Relaxed surfaces of Gd3MgO (Pm-3m)

Miller indices refer to the conventional cell with roughly a = 4.9 Å. A slab's termination, or an adsorbate's site, needn't be the most stable one. Unless it was free, the lattice is the bulk crystal's, which may come from another functional.

A (100) slab (6 Gd, 2 Mg and 2 O atoms, net moment 0.9 μB), relaxed in RPBE with the first 5 atoms held:
10
Lattice="4.9553 0 0 0 4.9553 0 0 0 22.8593" pbc="T T F"
Gd 2.478 2.478 6.541
Mg 0 0 6.699
Gd 2.478 0 8.938
Gd 0 2.478 8.938
O 2.478 2.478 8.917
Gd 2.478 2.478 11.406
Mg 0 0 11.48
Gd 2.478 0 13.939
Gd 0 2.478 13.939
O 2.478 2.478 13.92

A (100) slab with N added as an adsorbate (6 Gd, 2 Mg, 1 N and 2 O atoms, net moment 0.4 μB), relaxed in RPBE with the first 5 atoms held:
11
Lattice="4.9553 0 0 0 4.9553 0 0 0 22.8593" pbc="T T F"
Gd 2.478 2.478 6.541
Mg 0 0 6.699
Gd 2.478 0 8.938
Gd 0 2.478 8.938
O 2.478 2.478 8.917
Gd 2.476 2.48 11.306
Mg 4.953 0.002 11.495
O 2.474 2.481 13.762
Gd 2.473 0.004 13.889
Gd 4.952 2.482 13.889
N 4.952 0.003 14.038

A (110) slab with Gd2Mg2O2 beyond the crystal's formula (20 Gd, 8 Mg and 8 O atoms), relaxed in r2SCAN:
36
Lattice="6.8963 0 0 0 9.8319 0 0 0 25.7244" pbc="T T F"
Gd 3.448 0.054 7.542
Gd 3.448 4.97 7.542
Mg 0 4.911 7.818
Mg 0 9.827 7.818
O 3.448 2.192 7.947
O 3.448 7.108 7.947
Gd 1.701 2.483 9.385
Gd 5.195 2.483 9.385
Gd 1.701 7.398 9.385
Gd 5.195 7.398 9.385
Gd 0 4.907 11.121
Mg 3.448 4.907 11.124
Gd 0 9.823 11.121
Mg 3.448 9.822 11.124
O 0 2.43 11.158
O 0 7.346 11.158
Gd 1.724 2.466 12.862
Gd 5.172 2.466 12.862
Gd 1.724 7.382 12.862
Gd 5.172 7.382 12.862
O 3.448 2.43 14.566
Mg 0 4.907 14.601
Gd 3.448 4.907 14.603
O 3.448 7.346 14.566
Mg 0 9.822 14.601
Gd 3.448 9.823 14.603
Gd 1.747 2.483 16.339
Gd 5.149 2.483 16.339
Gd 1.747 7.398 16.339
Gd 5.149 7.398 16.339
O 0 2.192 17.777
O 0 7.108 17.777
Mg 3.448 4.911 17.907
Mg 3.448 9.827 17.907
Gd 0 0.054 18.182
Gd 0 4.97 18.182

A (110) slab with GdMg3O beyond the crystal's formula (40 Gd, 16 Mg and 14 O atoms, net moment 0.5 μB), relaxed in r2SCAN:
70
Lattice="9.8319 0 0 0 13.7926 0 0 0 25.7244" pbc="T T F"
Gd 0.204 3.449 7.474
Gd 4.595 3.45 7.526
Gd 9.713 10.345 7.498
Gd 5.16 10.347 7.563
Mg 4.948 0.03 7.805
Mg 9.822 0.031 7.8
Mg 4.938 6.868 7.808
Mg 9.828 6.866 7.794
O 2.344 3.446 7.932
O 7.293 10.345 7.906
O 2.008 10.345 7.981
Gd 2.453 8.618 9.33
Gd 2.452 12.074 9.327
Gd 2.462 1.667 9.445
Gd 7.412 1.723 9.365
Gd 2.465 5.225 9.449
Gd 7.405 5.177 9.355
Gd 7.428 8.565 9.421
Gd 7.432 12.12 9.429
Gd 9.816 0.012 11.133
Mg 9.826 3.447 11.11
Mg 4.916 3.45 11.071
Gd 4.895 6.901 11.134
Gd 9.812 6.882 11.12
Mg 4.915 10.342 11.087
Mg 9.806 10.345 11.139
Gd 4.899 13.788 11.128
O 7.324 0.028 11.166
O 2.423 6.937 11.167
O 7.321 6.868 11.16
O 2.425 13.751 11.164
Gd 7.382 5.158 12.841
Gd 2.47 12.052 12.836
Gd 2.487 1.724 12.862
Gd 7.382 1.724 12.862
Gd 2.47 5.189 12.888
Gd 2.449 8.62 12.862
Gd 7.38 8.62 12.862
Gd 7.382 12.083 12.884
Mg 9.826 0.001 14.614
O 7.324 3.42 14.559
Gd 9.816 3.436 14.591
O 2.425 3.489 14.561
Gd 4.899 3.453 14.597
Mg 4.915 6.898 14.637
Mg 9.806 6.896 14.586
O 2.423 10.304 14.558
Gd 4.895 10.339 14.591
O 7.321 10.372 14.564
Gd 9.812 10.359 14.605
Mg 4.916 13.79 14.654
Gd 2.462 1.781 16.279
Gd 7.432 5.121 16.296
Gd 7.428 8.675 16.303
Gd 2.465 12.016 16.275
Gd 7.412 1.725 16.36
Gd 2.452 5.167 16.398
Gd 2.453 8.623 16.394
Gd 7.405 12.064 16.369
O 2.008 6.896 17.744
O 2.344 0.002 17.792
O 7.293 6.896 17.818
Mg 4.948 3.418 17.919
Mg 9.822 3.417 17.925
Mg 4.938 10.373 17.916
Mg 9.828 10.375 17.931
Gd 5.16 6.893 18.161
Gd 9.713 6.896 18.227
Gd 4.595 13.791 18.199
Gd 0.204 -0.001 18.251

A (110) slab with Gd2Mg2O2 beyond the crystal's formula (38 Gd, 14 Mg and 14 O atoms, net moment 16.1 μB), relaxed in r2SCAN:
66
Lattice="6.8963 0 0 0 19.6637 0 0 0 25.7244" pbc="T T F"
Gd 3.448 0.585 7.477
Gd 3.448 5.242 7.56
Gd 3.448 15.685 7.652
Mg 0 0.622 7.787
Mg 0 5.396 7.823
Mg 0 15.37 7.821
O 3.448 17.917 7.926
O 3.448 2.823 7.955
O 3.448 7.309 8.131
Gd 1.704 8.005 9.281
Gd 5.192 8.005 9.281
Gd 1.695 2.96 9.425
Gd 5.201 2.96 9.425
Gd 1.689 12.795 9.369
Gd 5.208 12.795 9.369
Gd 1.68 17.956 9.43
Gd 5.217 17.956 9.43
Gd 0 15.308 11.016
Gd 0 5.495 11.06
Mg 3.448 5.476 11.122
O 0 7.914 11.068
Mg 3.448 10.4 11.134
O 0 12.807 11.127
Mg 3.448 15.313 11.054
Gd 0 0.567 11.245
Mg 3.448 0.591 11.167
O 0 3.02 11.18
Gd 0 10.36 11.249
O 0 17.738 11.179
Gd 1.724 3.097 12.862
Gd 5.172 3.097 12.862
Gd 1.724 7.921 12.862
Gd 5.172 7.921 12.862
Gd 1.724 12.968 12.862
Gd 5.172 12.968 12.862
Gd 1.724 17.735 12.862
Gd 5.172 17.735 12.862
Gd 3.448 0.567 14.479
O 3.448 3.02 14.544
Gd 3.448 10.36 14.476
O 3.448 17.738 14.546
Mg 0 0.591 14.557
Mg 0 5.476 14.603
Mg 0 10.4 14.59
O 3.448 12.807 14.598
Gd 3.448 5.495 14.665
O 3.448 7.914 14.656
Mg 0 15.313 14.67
Gd 3.448 15.308 14.708
Gd 1.753 2.96 16.299
Gd 5.143 2.96 16.299
Gd 1.768 17.956 16.294
Gd 5.128 17.956 16.294
Gd 1.744 8.005 16.444
Gd 5.153 8.005 16.444
Gd 1.76 12.795 16.355
Gd 5.137 12.795 16.355
O 0 7.309 17.593
O 0 2.823 17.769
O 0 17.917 17.798
Mg 3.448 0.622 17.938
Mg 3.448 5.396 17.902
Mg 3.448 15.37 17.903
Gd 0 15.685 18.072
Gd 0 0.585 18.248
Gd 0 5.242 18.165

A (110) slab with Gd2Mg4O2 beyond the crystal's formula (38 Gd, 16 Mg and 14 O atoms, net moment 16.9 μB), relaxed in r2SCAN:
68
Lattice="6.8963 0 0 0 19.6637 0 0 0 25.7244" pbc="T T F"
Gd 3.448 0.562 7.471
Gd 3.448 5.182 7.513
Gd 3.448 15.688 7.556
Mg 0 0.593 7.783
Mg 0 5.346 7.82
Mg 0 15.397 7.813
O 3.448 2.782 7.94
Mg 0 10.477 7.877
O 3.448 17.886 7.909
O 3.448 7.213 8.151
Gd 1.705 7.887 9.312
Gd 5.191 7.887 9.312
Gd 1.698 2.942 9.419
Gd 5.198 2.942 9.419
Gd 1.687 12.944 9.398
Gd 5.209 12.944 9.398
Gd 1.686 17.922 9.427
Gd 5.211 17.922 9.427
Gd 0 5.449 11.108
Mg 3.448 5.431 11.144
O 0 7.89 11.103
Gd 0 10.382 11.103
Mg 3.448 10.404 11.113
O 0 12.856 11.142
Gd 0 15.339 11.106
Mg 3.448 15.363 11.081
Gd 0 0.558 11.205
Mg 3.448 0.576 11.156
O 0 2.989 11.175
O 0 17.753 11.172
Gd 1.724 3.042 12.862
Gd 5.172 3.042 12.862
Gd 1.724 7.932 12.862
Gd 5.172 7.932 12.862
Gd 1.724 12.901 12.862
Gd 5.172 12.901 12.862
Gd 1.724 17.79 12.862
Gd 5.172 17.79 12.862
Gd 3.448 0.558 14.519
O 3.448 2.989 14.55
Mg 0 0.576 14.568
Mg 0 5.431 14.58
Gd 3.448 5.449 14.616
O 3.448 7.89 14.621
Mg 0 10.404 14.611
Gd 3.448 10.382 14.622
O 3.448 12.856 14.583
Gd 3.448 15.339 14.619
Mg 0 15.363 14.643
O 3.448 17.753 14.552
Gd 1.75 2.942 16.306
Gd 5.146 2.942 16.306
Gd 1.761 12.944 16.326
Gd 5.135 12.944 16.326
Gd 1.763 17.922 16.298
Gd 5.134 17.922 16.298
Gd 1.743 7.887 16.412
Gd 5.153 7.887 16.412
O 0 7.213 17.574
O 0 2.782 17.784
Mg 3.448 10.477 17.847
O 0 17.886 17.816
Mg 3.448 0.593 17.941
Mg 3.448 5.346 17.904
Mg 3.448 15.397 17.911
Gd 0 5.182 18.211
Gd 0 15.688 18.169
Gd 0 0.562 18.254

A (110) slab with Gd2Mg2O4 beyond the crystal's formula (38 Gd, 14 Mg and 16 O atoms, net moment 13.1 μB), relaxed in r2SCAN:
68
Lattice="6.8963 0 0 0 19.6637 0 0 0 29.1726" pbc="T T F"
Gd 3.448 5.455 7.479
Mg 0 5.473 7.894
O 3.448 3.417 8.181
O 3.448 7.472 8.221
Gd 1.689 2.92 9.365
Gd 5.207 2.92 9.365
Gd 1.684 7.999 9.401
Gd 5.212 7.999 9.401
Gd 0 15.28 10.926
Gd 0 0.234 11.008
O 0 2.794 11.149
Gd 0 5.397 11.127
Gd 0 10.606 11.052
Mg 3.448 0.516 11.152
Mg 3.448 5.437 11.207
O 0 8.004 11.183
Mg 3.448 10.413 11.234
Mg 3.448 15.296 11.211
O 0 12.968 11.383
O 0 17.554 11.358
Gd 1.723 2.897 12.821
Gd 5.173 2.897 12.821
Gd 1.729 7.96 12.845
Gd 5.167 7.96 12.845
Gd 1.754 17.684 12.841
Gd 5.142 17.684 12.841
Gd 1.752 12.942 12.858
Gd 5.145 12.942 12.858
Mg 0 0.431 14.586
Gd 3.448 0.443 14.586
O 3.448 2.89 14.586
Mg 0 5.419 14.586
Gd 3.448 5.384 14.586
O 3.448 7.856 14.586
Mg 0 10.44 14.586
Gd 3.448 10.399 14.586
O 3.448 12.798 14.586
Mg 0 15.303 14.586
Gd 3.448 15.275 14.586
O 3.448 17.692 14.586
Gd 1.729 7.96 16.327
Gd 5.167 7.96 16.327
Gd 1.752 12.942 16.315
Gd 5.145 12.942 16.315
Gd 1.754 17.684 16.331
Gd 5.142 17.684 16.331
Gd 1.723 2.897 16.352
Gd 5.173 2.897 16.352
O 0 12.968 17.789
O 0 17.554 17.815
Mg 3.448 10.413 17.938
Mg 3.448 0.516 18.02
O 0 2.794 18.023
Gd 0 5.397 18.046
Mg 3.448 5.437 17.966
O 0 8.004 17.989
Mg 3.448 15.296 17.962
Gd 0 10.606 18.121
Gd 0 0.234 18.164
Gd 0 15.28 18.247
Gd 1.689 2.92 19.807
Gd 5.207 2.92 19.807
Gd 1.684 7.999 19.772
Gd 5.212 7.999 19.772
O 3.448 3.417 20.991
O 3.448 7.472 20.952
Mg 0 5.473 21.278
Gd 3.448 5.455 21.694

A (110) slab with Gd2Mg2 beyond the crystal's formula (20 Gd, 8 Mg and 6 O atoms, net moment 0.4 μB), relaxed in r2SCAN:
34
Lattice="6.8963 0 0 0 9.8319 0 0 0 25.7244" pbc="T T F"
Gd 3.448 0.218 7.477
Gd 3.448 4.617 7.529
Mg 0 0.053 7.789
Mg 0 4.964 7.793
O 3.448 2.361 7.909
Gd 1.677 2.497 9.433
Gd 5.219 2.497 9.433
Gd 1.702 7.433 9.365
Gd 5.194 7.433 9.365
Mg 3.448 0.005 11.098
Mg 3.448 4.947 11.066
O 0 7.34 11.143
Gd 0 9.826 11.116
O 0 2.44 11.201
Gd 0 4.927 11.156
Gd 1.724 2.487 12.862
Gd 5.172 2.487 12.862
Gd 1.724 7.42 12.862
Gd 5.172 7.42 12.862
O 3.448 2.44 14.523
Mg 0 0.005 14.627
Gd 3.448 4.927 14.569
O 3.448 7.34 14.582
Gd 3.448 9.826 14.608
Mg 0 4.947 14.658
Gd 1.771 2.497 16.292
Gd 5.125 2.497 16.292
Gd 1.746 7.433 16.36
Gd 5.15 7.433 16.36
O 0 2.361 17.815
Mg 3.448 0.053 17.935
Mg 3.448 4.964 17.931
Gd 0 0.218 18.248
Gd 0 4.617 18.196

A (110) slab with Gd18Mg6 beyond the crystal's formula (24 Gd, 8 Mg and 2 O atoms, net moment 16.2 μB), relaxed in r2SCAN:
34
Lattice="6.8963 0 0 0 9.8319 0 0 0 29.1726" pbc="T T F"
Mg 0 0.613 7.736
Gd 3.448 0.567 7.845
Gd 1.716 3.323 9.234
Gd 5.18 3.323 9.234
Gd 1.756 7.865 9.239
Gd 5.141 7.865 9.239
Gd 0 0.519 10.892
Mg 3.448 0.666 11.026
Mg 3.448 5.564 11.18
Gd 0 5.506 11.273
Gd 1.764 3.077 12.818
Gd 5.132 3.077 12.818
Gd 1.756 8.147 12.838
Gd 5.14 8.147 12.838
Gd 3.448 0.594 14.586
Mg 0 0.651 14.586
O 3.448 3.024 14.586
Gd 3.448 5.515 14.586
Mg 0 5.555 14.586
O 3.448 7.897 14.586
Gd 1.756 8.147 16.334
Gd 5.14 8.147 16.334
Gd 1.764 3.077 16.355
Gd 5.132 3.077 16.355
Gd 0 5.506 17.899
Mg 3.448 5.564 17.992
Mg 3.448 0.666 18.147
Gd 0 0.519 18.28
Gd 1.716 3.323 19.939
Gd 5.18 3.323 19.939
Gd 1.756 7.865 19.934
Gd 5.141 7.865 19.934
Gd 3.448 0.567 21.327
Mg 0 0.613 21.437

A (110) slab with GdMgO3 beyond the crystal's formula (40 Gd, 14 Mg and 16 O atoms, net moment 2.4 μB), relaxed in r2SCAN:
70
Lattice="9.8319 0 0 0 13.7926 0 0 0 25.7244" pbc="T T F"
Gd 9.675 10.275 7.445
Gd 9.673 3.512 7.455
Gd 5.189 3.388 7.618
Gd 5.185 10.42 7.639
Mg 4.937 0.004 7.784
Mg 4.934 6.9 7.79
Mg 9.758 6.896 7.773
O 7.333 3.425 7.879
O 7.332 10.375 7.886
O 1.96 3.417 7.994
O 1.957 10.377 7.996
Gd 2.416 5.189 9.309
Gd 2.406 8.61 9.317
Gd 2.331 1.711 9.354
Gd 7.555 1.66 9.419
Gd 7.426 5.212 9.432
Gd 7.434 8.591 9.436
Gd 2.301 12.086 9.359
Gd 7.583 12.136 9.417
Gd 4.879 13.77 10.977
O 2.383 0.002 11.129
Mg 4.89 3.436 11.057
Mg 9.801 3.457 11.122
O 2.41 6.899 11.112
Gd 4.866 6.909 11.065
Mg 4.882 10.359 11.068
O 7.298 6.901 11.183
Gd 9.807 6.89 11.166
Mg 9.808 10.341 11.17
O 7.311 13.787 11.182
Gd 9.806 0.025 11.331
Gd 2.52 5.173 12.844
Gd 2.567 1.724 12.862
Gd 7.256 1.724 12.862
Gd 7.301 5.186 12.867
Gd 2.488 8.62 12.862
Gd 7.33 8.62 12.862
Gd 2.52 12.067 12.88
Gd 7.301 12.054 12.857
Gd 9.806 3.424 14.394
O 7.311 3.453 14.542
O 7.298 10.34 14.541
O 2.383 3.446 14.596
Mg 9.808 6.9 14.555
O 2.41 10.341 14.613
Gd 9.807 10.351 14.559
Mg 9.801 13.784 14.603
Mg 4.89 0.012 14.667
Gd 4.879 3.471 14.747
Mg 4.882 6.882 14.656
Gd 4.866 10.331 14.659
Gd 7.555 1.788 16.305
Gd 7.583 5.105 16.308
Gd 7.434 8.65 16.289
Gd 7.426 12.029 16.293
Gd 2.331 1.737 16.371
Gd 2.301 5.155 16.365
Gd 2.406 8.63 16.407
Gd 2.416 12.052 16.416
O 1.96 0.031 17.731
O 1.957 6.863 17.729
O 7.333 0.023 17.846
O 7.332 6.866 17.838
Mg 4.937 3.444 17.94
Mg 4.934 10.341 17.934
Mg 9.758 10.345 17.952
Gd 5.189 0.061 18.106
Gd 5.185 6.82 18.086
Gd 9.675 6.966 18.279
Gd 9.673 13.729 18.27

A (110) slab (18 Gd, 6 Mg and 6 O atoms), relaxed in r2SCAN:
30
Lattice="6.8963 0 0 0 9.8319 0 0 0 25.7244" pbc="T T F"
Gd 3.448 0.579 7.636
Mg 0 0.505 7.847
O 3.448 2.616 8.163
Gd 1.689 3.23 9.337
Gd 5.207 3.23 9.337
Gd 1.689 7.817 9.428
Gd 5.208 7.817 9.428
Gd 0 0.582 11.031
Mg 3.448 0.536 11.062
O 0 3.015 11.097
Mg 3.448 5.515 11.243
O 0 7.911 11.154
Gd 0 5.473 11.311
Gd 1.732 3.07 12.849
Gd 5.164 3.07 12.849
Gd 1.715 7.98 12.884
Gd 5.181 7.98 12.884
Gd 3.448 0.558 14.41
Mg 0 0.598 14.487
O 3.448 2.994 14.578
O 3.448 7.931 14.636
Mg 0 5.452 14.666
Gd 3.448 5.498 14.707
Gd 1.76 2.896 16.305
Gd 5.136 2.896 16.305
Gd 1.759 8.154 16.392
Gd 5.137 8.154 16.392
O 0 7.537 17.567
Mg 3.448 5.424 17.886
Gd 0 5.497 18.084

A (110) slab with Gd34Mg10 beyond the crystal's formula (46 Gd, 14 Mg and 4 O atoms, net moment 16 μB), relaxed in r2SCAN:
64
Lattice="6.8963 0 0 0 19.6637 0 0 0 29.1726" pbc="T T F"
Mg 0 0.58 7.731
Gd 3.448 0.531 7.834
Gd 1.728 3.292 9.222
Gd 5.168 3.292 9.222
Gd 1.761 17.663 9.233
Gd 5.136 17.663 9.233
Gd 1.739 7.925 9.327
Gd 5.157 7.925 9.327
Gd 1.731 12.996 9.325
Gd 5.166 12.996 9.325
Gd 0 0.496 10.893
Mg 3.448 0.636 11.023
Mg 3.448 10.478 10.996
Mg 3.448 5.567 11.125
Gd 0 10.355 11.074
Gd 0 5.458 11.212
Mg 3.448 15.354 11.152
Gd 0 15.303 11.257
Gd 1.764 3.072 12.811
Gd 5.133 3.072 12.811
Gd 1.761 8.069 12.811
Gd 5.135 8.069 12.811
Gd 1.763 12.91 12.819
Gd 5.133 12.91 12.819
Gd 1.759 17.948 12.837
Gd 5.137 17.948 12.837
Mg 0 0.631 14.586
Gd 3.448 0.575 14.586
O 3.448 2.997 14.586
Mg 0 5.513 14.586
Gd 3.448 5.49 14.586
O 3.448 7.88 14.586
Mg 0 10.439 14.586
Gd 3.448 10.386 14.586
O 3.448 12.775 14.586
Gd 3.448 15.308 14.586
Mg 0 15.379 14.586
O 3.448 17.693 14.586
Gd 1.759 17.948 16.336
Gd 5.137 17.948 16.336
Gd 1.764 3.072 16.362
Gd 5.133 3.072 16.362
Gd 1.761 8.069 16.362
Gd 5.135 8.069 16.362
Gd 1.763 12.91 16.353
Gd 5.133 12.91 16.353
Gd 0 15.303 17.916
Gd 0 5.458 17.961
Mg 3.448 5.567 18.048
Mg 3.448 15.354 18.02
Mg 3.448 0.636 18.15
Gd 0 10.355 18.098
Mg 3.448 10.478 18.177
Gd 0 0.496 18.28
Gd 1.739 7.925 19.846
Gd 5.157 7.925 19.846
Gd 1.731 12.996 19.847
Gd 5.166 12.996 19.847
Gd 1.761 17.663 19.939
Gd 5.136 17.663 19.939
Gd 1.728 3.292 19.951
Gd 5.168 3.292 19.951
Gd 3.448 0.531 21.338
Mg 0 0.58 21.442
